Relaxed crystal structures

Ba3Mo2O9 (R-3c), relaxed in r2SCAN+rVV10:
{"group": "R-3c", "cell": {"a": 10.077, "c": 13.808}, "sites": [["Ba", "18e", 0.3278, 0, 0.25], ["Mo", "12c", 0, 0, 0.1434], ["O", "18e", 0.8529, 0, 0.25], ["O", "36f", 0.0004, 0.1618, 0.4114]]}

BaB2O4 (R-3c), relaxed in r2SCAN+rVV10:
{"group": "R-3c", "cell": {"a": 7.231, "c": 38.533}, "sites": [["Ba", "6a", 0, 0, 0.25], ["Ba", "12c", 0, 0, 0.3504], ["B", "36f", 0.4552, 0.1557, 0.2949], ["O", "36f", 0.2607, 0.9888, 0.2975], ["O", "36f", 0.8719, 0.5061, 0.2936]]}

BaZr(BO3)2 (R-3c), relaxed in r2SCAN+rVV10:
{"group": "R-3c", "cell": {"a": 5.17, "c": 33.605}, "sites": [["Ba", "6a", 0, 0, 0.25], ["Zr", "6b", 0, 0, 0], ["B", "12c", 0, 0, 0.1305], ["O", "36f", 0.2408, 0.3677, 0.0369]]}

BaTi(BO3)2 (R-3c), relaxed in r2SCAN+rVV10:
{"group": "R-3c", "cell": {"a": 5.029, "c": 32.497}, "sites": [["Ba", "6a", 0, 0, 0.25], ["Ti", "6b", 0, 0, 0], ["B", "12c", 0, 0, 0.1328], ["O", "36f", 0.2251, 0.357, 0.0353]]}

BaTi(BO3)2 (R-3m), relaxed in r2SCAN+rVV10:
{"group": "R-3m", "cell": {"a": 5.063, "c": 15.917}, "sites": [["Ba", "3b", 0, 0, 0.5], ["Ti", "3a", 0, 0, 0], ["B", "6c", 0, 0, 0.2633], ["O", "18h", 0.8224, 0.1776, 0.0727]]}

Ba4Zr3Ti(BO3)8 (R-3c), relaxed in r2SCAN+rVV10:
{"group": "R-3c", "cell": {"a": 10.266, "c": 33.371}, "sites": [["Ba", "6a", 0, 0, 0.25], ["Ba", "18e", 0.5019, 0, 0.25], ["Ti", "6b", 0, 0, 0], ["Zr", "18d", 0.5, 0, 0], ["B", "12c", 0, 0, 0.1295], ["B", "36f", 0.4959, -0.0068, 0.1316], ["O", "36f", 0.8829, 0.8242, 0.0344], ["O", "36f", 0.3828, 0.8174, 0.0378], ["O", "36f", 0.8838, 0.3147, 0.0374], ["O", "36f", 0.3759, 0.3136, 0.0364]]}

Ba4ZrTi3(BO3)8 (R-3c), relaxed in r2SCAN+rVV10:
{"group": "R-3c", "cell": {"a": 10.126, "c": 32.804}, "sites": [["Ba", "6a", 0, 0, 0.25], ["Ba", "18e", 0.4982, 0, 0.25], ["Zr", "6b", 0, 0, 0], ["Ti", "18d", 0.5, 0, 0], ["B", "12c", 0, 0, 0.1336], ["B", "36f", 0.5039, 0.006, 0.1317], ["O", "36f", 0.8842, 0.8139, 0.038], ["O", "36f", 0.3844, 0.8205, 0.0346], ["O", "36f", 0.8835, 0.3224, 0.0348], ["O", "36f", 0.3899, 0.3239, 0.0356]]}

BaGe(BO3)2 (R-3c), relaxed in r2SCAN+rVV10:
{"group": "R-3c", "cell": {"a": 4.844, "c": 34.173}, "sites": [["Ba", "6a", 0, 0, 0.25], ["Ge", "6b", 0, 0, 0], ["B", "12c", 0, 0, 0.1371], ["O", "36f", 0.2545, 0.3523, 0.0323]]}

Ba4Ti3Si(BO3)8 (R-3c), relaxed in r2SCAN+rVV10:
{"group": "R-3c", "cell": {"a": 9.919, "c": 32.665}, "sites": [["Ba", "6a", 0, 0, 0.25], ["Ba", "18e", 0.5013, 0, 0.25], ["Si", "6b", 0, 0, 0], ["Ti", "18d", 0.5, 0, 0], ["B", "12c", 0, 0, 0.1321], ["B", "36f", 0.4926, 0.9898, 0.1347], ["O", "36f", 0.8866, 0.8335, 0.0319], ["O", "36f", 0.3906, 0.8233, 0.0361], ["O", "36f", 0.8907, 0.3201, 0.0359], ["O", "36f", 0.3789, 0.3163, 0.0338]]}

Ba4MnTi3(BO3)8 (R-3c), relaxed in r2SCAN+rVV10:
{"group": "R-3c", "cell": {"a": 9.976, "c": 32.813}, "sites": [["Ba", "6a", 0, 0, 0.25], ["Ba", "18e", 0.499, 0, 0.25], ["Mn", "6b", 0, 0, 0], ["Ti", "18d", 0.5, 0, 0], ["B", "12c", 0, 0, 0.1324], ["B", "36f", 0.495, 0.9953, 0.1344], ["O", "36f", 0.8788, 0.8262, 0.0336], ["O", "36f", 0.3892, 0.8227, 0.0357], ["O", "36f", 0.8864, 0.3218, 0.0356], ["O", "36f", 0.3793, 0.3168, 0.0335]]}

Ba4Ti3V(BO3)8 (R-3c), relaxed in r2SCAN+rVV10:
{"group": "R-3c", "cell": {"a": 10.05, "c": 32.368}, "sites": [["Ba", "6a", 0, 0, 0.25], ["Ba", "18e", 0.5004, 0, 0.25], ["V", "6b", 0, 0, 0], ["Ti", "18d", 0.5, 0, 0], ["B", "12c", 0, 0, 0.1325], ["B", "36f", 0.4994, 0.9988, 0.1331], ["O", "36f", 0.8897, 0.823, 0.0348], ["O", "36f", 0.3887, 0.8217, 0.0356], ["O", "36f", 0.8891, 0.3212, 0.0355], ["O", "36f", 0.3878, 0.3212, 0.0353]]}

Ba7Ti6Si(BO3)14 (R-3c), relaxed in r2SCAN+rVV10:
{"group": "R-3c", "cell": {"a": 4.979, "c": 229.352}, "sites": [["Ba", "6a", 0, 0, 0.25], ["Ba", "12c", 0, 0, 0.6778], ["Ba", "12c", 0, 0, 0.0353], ["Ba", "12c", 0, 0, 0.3926], ["Si", "6b", 0, 0, 0], ["Ti", "12c", 0, 0, 0.3566], ["Ti", "12c", 0, 0, 0.714], ["Ti", "12c", 0, 0, 0.0713], ["B", "12c", 0, 0, 0.3375], ["B", "12c", 0, 0, 0.0184], ["B", "12c", 0, 0, 0.6947], ["B", "12c", 0, 0, 0.3758], ["B", "12c", 0, 0, 0.0521], ["B", "12c", 0, 0, 0.7332], ["B", "12c", 0, 0, 0.4095], ["O", "36f", 0.1834, 0.3452, 0.0045], ["O", "36f", 0.2153, 0.3095, 0.0182], ["O", "36f", 0.4545, 0.0233, 0.0283], ["O", "36f", 0.4328, 0.977, 0.0422], ["O", "36f", 0.9008, 0.6897, 0.0523], ["O", "36f", 0.8777, 0.6436, 0.0663], ["O", "36f", 0.1223, 0.3564, 0.0764]]}

Ba5Ti4Ge(BO3)10 (R-3c), relaxed in r2SCAN+rVV10:
{"group": "R-3c", "cell": {"a": 4.99, "c": 164.353}, "sites": [["Ba", "6a", 0, 0, 0.25], ["Ba", "12c", 0, 0, 0.3499], ["Ba", "12c", 0, 0, 0.0499], ["Ge", "6b", 0, 0, 0], ["Ti", "12c", 0, 0, 0.6999], ["Ti", "12c", 0, 0, 0.4], ["B", "12c", 0, 0, 0.6728], ["B", "12c", 0, 0, 0.0265], ["B", "12c", 0, 0, 0.3733], ["B", "12c", 0, 0, 0.7266], ["B", "12c", 0, 0, 0.0734], ["O", "36f", 0.7653, 0.646, 0.0066], ["O", "36f", 0.7918, 0.6898, 0.0262], ["O", "36f", 0.5421, 0.9768, 0.0403], ["O", "36f", 0.5657, 0.0232, 0.0596], ["O", "36f", 0.101, 0.3101, 0.0737]]}

Ba5Ti4Ge(BO3)10 (R-3), relaxed in r2SCAN+rVV10:
{"group": "R-3", "cell": {"a": 5, "c": 81.758}, "sites": [["Ba", "3b", 0, 0, 0.5], ["Ba", "6c", 0, 0, 0.6999], ["Ba", "6c", 0, 0, 0.0999], ["Ge", "3a", 0, 0, 0], ["Ti", "6c", 0, 0, 0.3998], ["Ti", "6c", 0, 0, 0.7999], ["B", "6c", 0, 0, 0.3456], ["B", "6c", 0, 0, 0.0529], ["B", "6c", 0, 0, 0.7467], ["B", "6c", 0, 0, 0.4531], ["B", "6c", 0, 0, 0.1468], ["O", "18f", 0.232, 0.3539, 0.0134], ["O", "18f", 0.1085, 0.3107, 0.0523], ["O", "18f", 0.5594, 0.0228, 0.0806], ["O", "18f", 0.4394, 0.9771, 0.1191], ["O", "18f", 0.8938, 0.6896, 0.1474]]}

Ba5Ti4Ge(BO3)10 (C2/c), relaxed in r2SCAN+rVV10:
{"group": "C2/c", "cell": {"a": 8.644, "b": 24.959, "c": 11.318, "beta": 104.79}, "sites": [["Ba", "4e", 0, 0.0495, 0.25], ["Ba", "4e", 0, 0.2504, 0.25], ["Ba", "4e", 0, 0.4493, 0.25], ["Ba", "4e", 0, 0.649, 0.25], ["Ba", "4e", 0, 0.851, 0.25], ["Ge", "4c", 0.25, 0.25, 0], ["Ti", "8f", 0.2499, 0.4487, -0.0025], ["Ti", "8f", 0.2478, 0.6508, -0.0038], ["B", "8f", 0.6192, 0.0495, 0.0996], ["B", "8f", 0.6087, 0.2506, 0.0982], ["B", "8f", 0.6189, 0.45, 0.1026], ["B", "8f", 0.6193, 0.652, 0.0977], ["B", "8f", 0.6171, 0.8472, 0.0967], ["O", "8f", 0.4555, 0.263, 0.1026], ["O", "8f", 0.2295, 0.1921, 0.1022], ["O", "8f", 0.1644, 0.2947, 0.1003], ["O", "8f", 0.4632, 0.4586, 0.1044], ["O", "8f", 0.4642, 0.6628, 0.0987], ["O", "8f", 0.4667, 0.8586, 0.1089], ["O", "8f", 0.4658, 0.0596, 0.1059], ["O", "8f", 0.2221, 0.3883, 0.0979], ["O", "8f", 0.2229, 0.5912, 0.1016], ["O", "8f", 0.2187, 0.7913, 0.1096], ["O", "8f", 0.2198, 0.9926, 0.1077], ["O", "8f", 0.1727, 0.4976, 0.1045], ["O", "8f", 0.1603, 0.6987, 0.0988], ["O", "8f", 0.1779, 0.8989, 0.1104], ["O", "8f", 0.1722, 0.0999, 0.1095]]}
